Relaxed structures: P4/mmm TiAlN2(001) [rock salt (100)] on R-3m LiCoO2(10-14)

2 cells of TiAlN2(001) on 1 of LiCoO2(10-14), with [100] along [1-210]; the film is strained by −3.5% and −4.1% in the plane and +3.5% along its normal. The learned potential PET-MAD placed the film on the substrate, for up to three pairs of terminations. DFT then relaxed up to 6 Å on each side of the interface, with the rest of the substrate held and the rest of the film rigid, and the same atoms of each slab alone.

The interface (6 Al, 9 Co, 9 Li, 12 N, 18 O and 6 Ti atoms), relaxed in r2SCAN+rVV10:
60
Lattice="2.8031 0 0 0 5.641 0 0 0 43.2" pbc="T T F"
Li 0.001 0.209 7.227
O 1.403 1.705 7.228
Co 0.001 2.945 7.332
O 1.403 4.269 7.345
Li 1.399 1.497 9.235
O 0 3.083 9.157
Co 1.402 4.366 9.265
O 0.001 0.011 9.36
O 1.401 4.445 11.191
Co 0 0.104 11.268
O 1.401 1.405 11.345
Li 0 2.925 11.268
O 0 0.197 13.18
Co 1.401 1.497 13.256
O 0 2.798 13.333
Li 1.401 4.318 13.256
Li 0 0.07 15.245
O 1.401 1.59 15.168
Co 0 2.89 15.245
O 1.401 4.191 15.322
Li 1.401 1.462 17.233
O 0 2.983 17.156
Co 1.401 4.283 17.233
O 0 5.584 17.31
O 1.402 4.376 19.145
Co 0 0.032 19.219
Li 0.001 2.85 19.203
O 1.402 1.332 19.312
O 0.001 0.111 21.13
Co 1.402 1.412 21.212
Li 1.402 4.211 21.181
O 0.001 2.709 21.312
Li 0.001 5.573 23.069
O 1.403 1.498 23.235
Co 0.001 2.837 23.221
O 1.403 4.147 23.282
Al 1.403 1.364 25.142
Al 1.403 4.257 25.148
N 0.002 2.805 25.226
N 0.002 5.637 25.285
Ti 0.002 2.813 27.397
N 1.403 4.222 27.446
Ti 0.002 5.635 27.396
N 1.403 1.404 27.453
Al 1.403 1.401 29.557
N 0.002 2.813 29.58
Al 1.403 4.224 29.558
N 0.002 5.632 29.593
N 1.403 1.403 31.74
Ti 0.002 2.813 31.74
N 1.403 4.223 31.74
Ti 0.002 5.634 31.74
Al 1.403 1.404 33.87
N 0 2.813 33.877
Al 1.403 4.224 33.87
N 0 5.634 33.877
Ti 0 2.814 35.931
Ti 0 5.634 35.931
N 1.402 1.404 36.042
N 1.402 4.224 36.042

The slab of R-3m LiCoO2(10-14) alone (9 Co, 9 Li and 18 O atoms), relaxed in r2SCAN+rVV10:
36
Lattice="2.8031 0 0 0 5.641 0 0 0 30.24" pbc="T T F"
Li 0.001 0.209 7.105
O 1.403 1.705 7.106
Co 0.001 2.945 7.21
O 1.403 4.269 7.223
O 0 3.083 9.035
Li 1.399 1.497 9.113
Co 1.402 4.366 9.143
O 0.001 0.011 9.238
Co 0 0.104 11.146
Li 0 2.925 11.146
O 1.401 4.445 11.069
O 1.401 1.405 11.223
O 0 0.197 13.057
Co 1.401 1.497 13.134
Li 1.401 4.318 13.134
O 0 2.798 13.211
O 1.401 1.59 15.046
Li 0 0.07 15.123
Co 0 2.89 15.123
O 1.401 4.191 15.199
O 0 2.983 17.034
Li 1.401 1.462 17.111
Co 1.401 4.283 17.111
O 0 5.584 17.188
O 1.402 4.374 19.021
Co 0 0.032 19.101
Li 2.802 2.847 19.08
O 1.402 1.331 19.177
O 0 0.126 21.004
Co 1.402 1.416 21.102
Li 1.401 4.273 21.132
O 0.001 2.698 21.195
O 1.402 1.517 23.007
Co 0.001 2.842 23.035
O 1.402 4.075 23.138
Li 0 5.569 23.116

The strained slab of P4/mmm TiAlN2(001) [rock salt (100)] alone (6 Al, 12 N and 6 Ti atoms), relaxed in r2SCAN+rVV10:
24
Lattice="2.8031 0 0 0 5.641 0 0 0 24" pbc="T T F"
N 0.005 2.807 6.561
N 0.005 5.627 6.561
Al 1.406 1.396 6.657
Al 1.406 4.217 6.657
N 1.406 1.397 8.773
Ti 0.005 2.807 8.781
N 1.406 4.217 8.773
Ti 0.005 5.627 8.781
Al 1.406 1.396 10.938
N 0.005 2.807 10.95
Al 1.406 4.217 10.938
N 0.005 5.627 10.95
N 1.406 1.396 13.107
Ti 0.004 2.807 13.107
N 1.406 4.217 13.107
Ti 0.004 5.627 13.107
Al 1.406 1.397 15.238
N 0.003 2.807 15.244
Al 1.406 4.218 15.238
N 0.003 5.628 15.244
Ti 0.003 2.807 17.298
Ti 0.003 5.628 17.298
N 1.405 1.397 17.41
N 1.405 4.218 17.41

The interface (6 Al, 9 Co, 9 Li, 12 N, 18 O and 6 Ti atoms), relaxed in r2SCAN+rVV10:
60
Lattice="2.8031 0 0 0 5.641 0 0 0 43.2" pbc="T T F"
Li 0.001 0.209 7.149
O 1.403 1.705 7.15
Co 0.001 2.945 7.254
O 1.403 4.269 7.267
O 0 3.083 9.079
Li 1.399 1.497 9.157
Co 1.402 4.366 9.187
O 0.001 0.011 9.282
O 1.401 4.445 11.113
Co 0 0.104 11.19
Li 0 2.925 11.19
O 1.401 1.405 11.267
O 0 0.197 13.101
Co 1.401 1.497 13.178
Li 1.401 4.318 13.178
O 0 2.798 13.255
O 1.401 1.59 15.09
Li 0 0.07 15.167
Co 0 2.89 15.167
O 1.401 4.191 15.243
O 0 2.983 17.078
Li 1.401 1.462 17.155
Co 1.401 4.283 17.155
O 0 5.584 17.232
Co 0 0.026 19.148
Li 0 2.854 19.135
O 1.402 4.379 19.054
O 1.402 1.31 19.246
O 0 0.117 21.071
Co 1.402 1.439 21.128
O 0 2.712 21.095
Li 1.402 4.154 21.087
Li 0 5.59 22.978
O 1.401 1.531 23.176
Co 0 2.863 23.283
O 1.401 4.188 23.295
Ti 1.402 1.503 25.189
Ti 1.402 4.173 25.232
N 0.001 0.023 25.556
N 0.001 2.823 25.875
Al 0.001 0.018 27.577
Al 0.001 2.831 27.749
N 1.402 1.392 27.877
N 1.402 4.276 27.866
Ti 1.402 1.403 29.959
N 0.001 2.835 30.035
Ti 1.402 4.265 29.956
N 0.001 0.013 30.12
Al 0.001 0.014 32.182
N 1.402 1.424 32.182
Al 0.001 2.834 32.182
N 1.402 4.245 32.182
N 0.001 0.013 34.333
Ti 1.403 1.423 34.333
N 0.001 2.834 34.333
Ti 1.403 4.244 34.333
Al 2.803 0.017 36.477
Al 2.803 2.837 36.477
N 1.399 1.425 36.56
N 1.399 4.245 36.56

The strained slab of P4/mmm TiAlN2(001) [rock salt (100)] alone (6 Al, 12 N and 6 Ti atoms), relaxed in r2SCAN+rVV10:
24
Lattice="2.8031 0 0 0 5.641 0 0 0 24" pbc="T T F"
Ti 1.406 1.394 6.635
N 0.004 2.805 6.556
Ti 1.406 4.215 6.635
N 0.004 5.625 6.555
N 1.405 1.394 8.714
Al 0.004 2.805 8.733
N 1.405 4.215 8.714
Al 0.004 5.625 8.733
Ti 1.405 1.395 10.88
N 0.003 2.805 10.871
Ti 1.405 4.215 10.88
N 0.003 5.625 10.87
N 1.404 1.395 13.036
Al 0.003 2.805 13.036
N 1.404 4.215 13.036
Al 0.003 5.626 13.036
Ti 1.405 1.394 15.187
N 0.004 2.804 15.187
Ti 1.405 4.215 15.187
N 0.004 5.625 15.187
Al 0.002 2.808 17.331
Al 0.002 5.628 17.331
N 1.401 1.396 17.414
N 1.401 4.216 17.414
